Relaxed structures from a DFT study of Ir on Si's site in Si3N4 (P63/m)

They can include metastable forms, forms that only their symmetry keeps from distorting, and reference structures, such as a clean host or a free molecule. Many lattices were held, and may come from another functional. Learned potentials proposed many of the starting structures, and made any amorphous part.

A supercell with the defect (1 Ir, 96 N and 72 Si atoms, charge -3), relaxed in r2SCAN:
169
Lattice="0 -13.173 0 11.4082 -6.5865 0 -3.8027 6.5865 11.6245" pbc="T T T"
N 8.625 -15.356 0.726
Si 5.396 -14.694 0.727
Si 10.023 -14.327 0.726
N 5.213 -12.969 0.72
N 1.368 -11.203 0.728
N 8.981 -11.195 0.725
Si -0.219 -10.497 0.717
Si 7.395 -10.498 0.727
N -0.003 -8.78 0.717
N 4.819 -8.778 0.72
N 7.595 -8.78 0.713
Si 1.589 -8.101 0.729
Si 9.191 -8.105 0.724
Si 6.211 -7.744 0.719
N 1.421 -6.374 0.72
N 9.015 -6.382 0.741
N 5.179 -4.609 0.727
Si 3.593 -3.908 0.737
N 1.012 -2.167 0.734
N 3.802 -2.19 0.749
Si 2.418 -1.153 0.735
N 10.389 -17.568 2.162
Si 7.822 -15.848 2.185
N 6.23 -15.146 2.175
N 2.381 -13.378 2.188
N 10.004 -13.37 2.168
Si 5.178 -12.027 2.179
Si 2.19 -11.653 2.189
Si 9.814 -11.653 2.178
N 3.79 -10.994 2.17
N 6.583 -11.013 2.173
Si 4.009 -9.278 2.177
N 2.439 -8.552 2.172
N 10.016 -8.583 2.162
N 6.168 -6.792 2.159
Si 1.389 -5.427 2.174
Si 9.001 -5.441 2.223
Si 6.022 -5.063 2.181
N 0.002 -4.391 2.185
N 2.789 -4.404 2.188
N 7.615 -4.394 2.18
Si 0.198 -2.672 2.182
N 8.611 -15.299 3.615
Si 5.405 -14.706 3.642
Si 10.035 -14.316 3.629
N 5.2 -12.981 3.627
N 1.352 -11.19 3.634
N 8.968 -11.234 3.625
Si 7.387 -10.508 3.637
Si -0.233 -10.431 3.618
N 4.817 -8.8 3.614
N 7.568 -8.791 3.598
N 0.033 -8.727 3.573
Si 1.623 -8.092 3.634
Si 9.172 -8.136 3.629
Si 6.187 -7.744 3.621
N 1.449 -6.367 3.628
N 9.045 -6.412 3.641
N 5.196 -4.582 3.623
Si 3.608 -3.91 3.639
N 1.01 -2.172 3.634
N 3.799 -2.191 3.64
Si 2.414 -1.154 3.641
N 6.068 -6.786 5.014
N -1.468 -2.175 5.022
N -1.165 2.467 4.985
Si 5.173 -12.03 5.086
Si 2.202 -11.624 5.089
N 3.806 -10.973 5.084
N 6.592 -11.049 5.076
Si 4.062 -9.239 5.123
N 2.451 -8.554 5.084
N -1.377 -6.794 5.081
Si 1.405 -5.439 5.092
Si -1.585 -5.071 5.087
Si 6.065 -5.065 5.074
N 0.022 -4.41 5.09
N 2.802 -4.41 5.092
N 7.657 -4.422 5.075
Si 0.164 -2.684 5.07
Si 7.866 -2.725 5.085
N 6.25 -1.99 5.081
N 2.401 -0.193 5.086
Si 9.127 -5.555 5.229
N 8.61 -15.304 6.541
N 5.203 -12.987 6.539
N 8.971 -11.282 6.539
N 1.389 -11.146 6.54
Si 7.398 -10.536 6.536
N 7.649 -8.879 6.535
N 0.008 -8.795 6.541
N 4.904 -8.745 6.537
Si 1.586 -8.137 6.539
Si 9.24 -8.017 6.538
Si -1.359 -7.756 6.541
Si 6.51 -7.583 6.537
N 8.171 -6.566 6.54
N 1.439 -6.394 6.537
N 5.215 -4.601 6.538
Si 3.631 -3.925 6.539
N 3.803 -2.198 6.539
N 0.972 -2.139 6.539
Si 5.419 -1.542 6.539
Si 2.423 -1.151 6.539
Ir -0.464 0.165 6.541
Si -0.331 2.601 6.54
Si -2.281 1.032 7.852
Si 5.173 -12.03 7.994
N 3.806 -10.974 7.994
N 6.592 -11.049 7.996
Si 4.063 -9.24 7.952
N 2.452 -8.555 7.993
N -1.377 -6.794 8.001
Si 1.405 -5.439 7.981
Si -1.587 -5.071 7.992
Si 6.064 -5.064 8.002
N 0.021 -4.411 7.989
N 2.802 -4.411 7.987
N 7.656 -4.422 8.009
Si 0.164 -2.686 8.006
Si 7.866 -2.725 7.998
N 6.249 -1.99 7.996
N 2.4 -0.194 7.993
Si 2.202 1.548 7.991
N 6.065 -6.785 8.058
N -1.468 -2.175 8.055
N -1.165 2.468 8.096
Si 7.385 -10.507 9.435
Si 1.625 -8.094 9.444
N 1.45 -6.37 9.444
Si 3.607 -3.912 9.441
N 1.011 -2.176 9.443
N 3.798 -2.193 9.439
Si -2.236 -1.548 9.448
Si 5.403 -1.532 9.435
Si 2.414 -1.156 9.437
N -2.361 0.177 9.441
N 1.353 1.983 9.446
N 4.817 -8.798 9.46
N 7.568 -8.79 9.469
N 0.034 -8.727 9.512
Si -1.373 -7.729 9.454
Si 6.187 -7.742 9.451
N -2.442 -4.648 9.453
N 5.196 -4.581 9.453
N 5.198 0.192 9.452
Si -0.231 2.742 9.462
N -2.798 4.463 9.469
Si 5.178 -12.03 10.907
N 3.791 -10.995 10.906
N 6.581 -11.013 10.894
Si 4.014 -9.28 10.899
N 2.441 -8.554 10.908
N -1.402 -6.785 10.917
N 6.174 -6.788 10.91
Si 1.387 -5.428 10.892
Si -1.598 -5.068 10.901
Si 6.022 -5.061 10.895
N -0.001 -4.395 10.893
N 2.789 -4.409 10.896
N 7.616 -4.39 10.907
Si 0.197 -2.676 10.894
Si 7.817 -2.669 10.897
N -1.389 -1.994 10.915
N 6.224 -1.973 10.9
N 2.372 -0.208 10.891
Si -2.405 1.149 10.859
Si 2.193 1.519 10.891
N -1.018 2.197 10.92
